Relaxed surfaces of RhLiAl2 (Cmcm)

Miller indices refer to the conventional cell with roughly a = 6.0 Å, b = 8.5 Å, c = 4.2 Å. A slab's termination, or an adsorbate's site, needn't be the most stable one. Unless it was free, the lattice is the bulk crystal's, which may come from another functional.

A (110) slab (8 Al, 4 Li and 4 Rh atoms), relaxed in RPBE:
16
Lattice="4.3326 0 0 0 5.2661 0 0 0 22.9433" pbc="T T F"
Li 1.083 1.03 6.714
Al 1.083 3.588 7.352
Al 3.249 0.024 8.323
Rh 3.249 2.628 8.35
Al 1.083 1.705 9.46
Rh 1.083 4.414 9.722
Li 3.249 0.79 10.814
Al 3.249 3.497 10.767
Li 1.083 2.662 12.129
Al 1.083 5.221 12.176
Rh 3.249 4.304 13.221
Al 3.249 1.748 13.484
Rh 1.083 0.825 14.593
Al 1.083 3.428 14.62
Al 3.249 5.13 15.591
Li 3.249 2.423 16.229

A (110) slab with O added as an adsorbate (16 Al, 8 Li, 1 O and 8 Rh atoms), relaxed in RPBE with the first 20 atoms held:
33
Lattice="4.3326 5.2661 0 -4.3326 5.2661 0 0 0 22.9433" pbc="T T F"
Li -3.249 6.296 5.464
Li 1.083 6.296 5.464
Al 1.083 3.588 6.102
Al 1.083 8.854 6.102
Rh -1.083 2.628 7.1
Al -1.083 5.29 7.073
Al 3.249 5.29 7.073
Rh -1.083 7.894 7.1
Al 1.083 1.705 8.21
Al 1.083 6.971 8.21
Rh -3.249 4.414 8.472
Rh 1.083 4.414 8.472
Al -1.083 3.497 9.517
Al -1.083 8.763 9.517
Li -1.083 6.056 9.564
Li 3.249 6.056 9.564
Li 1.083 2.662 10.879
Al -3.249 5.221 10.926
Al 1.083 5.221 10.926
Li 1.083 7.928 10.879
Rh -1.098 4.29 11.944
Rh 3.242 4.337 11.931
Al -1.066 1.748 12.24
Al -1.12 7.032 12.256
Rh 1.071 6.128 13.284
Al 1.096 8.695 13.307
Rh -3.295 6.026 13.358
Al 1.332 3.334 13.736
Al -1.066 5.149 14.29
Al 3.229 5.113 14.368
Li -1.151 2.451 14.922
O 2.443 3.743 15.189
Li -0.767 7.582 15.374

A (110) slab with O added as an adsorbate (16 Al, 8 Li, 1 O and 8 Rh atoms), relaxed in RPBE with the first 20 atoms held:
33
Lattice="4.3326 5.2661 0 -4.3326 5.2661 0 0 0 22.9433" pbc="T T F"
Li -3.249 6.296 5.464
Li 1.083 6.296 5.464
Al 1.083 3.588 6.102
Al 1.083 8.854 6.102
Rh -1.083 2.628 7.1
Al -1.083 5.29 7.073
Al 3.249 5.29 7.073
Rh -1.083 7.894 7.1
Al 1.083 1.705 8.21
Al 1.083 6.971 8.21
Rh -3.249 4.414 8.472
Rh 1.083 4.414 8.472
Al -1.083 3.497 9.517
Al -1.083 8.763 9.517
Li -1.083 6.056 9.564
Li 3.249 6.056 9.564
Li 1.083 2.662 10.879
Al -3.249 5.221 10.926
Al 1.083 5.221 10.926
Li 1.083 7.928 10.879
Rh -1.1 4.35 11.949
Rh 3.257 4.291 11.967
Al -1.148 1.763 12.22
Al -1.05 7.054 12.434
Al 1.162 3.411 13.283
Rh -3.299 6.109 13.263
Rh 1.019 5.947 13.432
Al 1.256 8.663 13.48
Al 3.257 5.212 14.316
Al -1.236 5.116 14.44
Li -0.468 2.466 15.149
O -2.02 3.605 15.175
Li 1.308 7.328 15.695

A (110) slab with H2O added as an adsorbate (16 Al, 2 H, 8 Li, 1 O and 8 Rh atoms), relaxed in RPBE with the first 20 atoms held:
35
Lattice="4.3326 5.2661 0 -4.3326 5.2661 0 0 0 22.9433" pbc="T T F"
Li -3.249 6.296 5.464
Li 1.083 6.296 5.464
Al 1.083 3.588 6.102
Al 1.083 8.854 6.102
Rh -1.083 2.628 7.1
Al -1.083 5.29 7.073
Al 3.249 5.29 7.073
Rh -1.083 7.894 7.1
Al 1.083 1.705 8.21
Al 1.083 6.971 8.21
Rh -3.249 4.414 8.472
Rh 1.083 4.414 8.472
Al -1.083 3.497 9.517
Al -1.083 8.763 9.517
Li -1.083 6.056 9.564
Li 3.249 6.056 9.564
Li 1.083 2.662 10.879
Al -3.249 5.221 10.926
Al 1.083 5.221 10.926
Li 1.083 7.928 10.879
Rh -1.081 4.318 11.976
Rh 3.245 4.303 11.961
Al -1.089 1.74 12.194
Al -1.074 7.041 12.342
Rh -3.272 6.075 13.344
Al 1.101 8.688 13.341
Al 1.101 3.405 13.359
Rh 1.103 6.058 13.408
Al -1.107 5.142 14.34
Al 3.276 5.103 14.337
Li -1.056 2.41 14.885
Li 0.026 7.396 15.65
H -2.294 7.222 16.038
H 2.409 3.321 16.644
O -1.649 7.649 16.658

A (110) slab (16 Al, 8 Li and 8 Rh atoms), relaxed in RPBE with the first 20 atoms held:
32
Lattice="4.3326 5.2661 0 -4.3326 5.2661 0 0 0 22.9433" pbc="T T F"
Li -3.249 6.296 5.464
Li 1.083 6.296 5.464
Al 1.083 3.588 6.102
Al 1.083 8.854 6.102
Rh -1.083 2.628 7.1
Al -1.083 5.29 7.073
Al 3.249 5.29 7.073
Rh -1.083 7.894 7.1
Al 1.083 1.705 8.21
Al 1.083 6.971 8.21
Rh -3.249 4.414 8.472
Rh 1.083 4.414 8.472
Al -1.083 3.497 9.517
Al -1.083 8.763 9.517
Li -1.083 6.056 9.564
Li 3.249 6.056 9.564
Li 1.083 2.662 10.879
Al -3.249 5.221 10.926
Al 1.083 5.221 10.926
Li 1.083 7.928 10.879
Rh -1.086 4.301 11.973
Rh 3.248 4.302 11.968
Al -1.08 1.745 12.23
Al -1.081 7.011 12.226
Rh -3.245 6.097 13.349
Rh 1.088 6.095 13.345
Al 1.083 3.43 13.38
Al 1.078 8.7 13.362
Al -1.079 5.136 14.344
Al 3.253 5.134 14.344
Li -1.115 2.429 14.981
Li -1.078 7.698 14.988
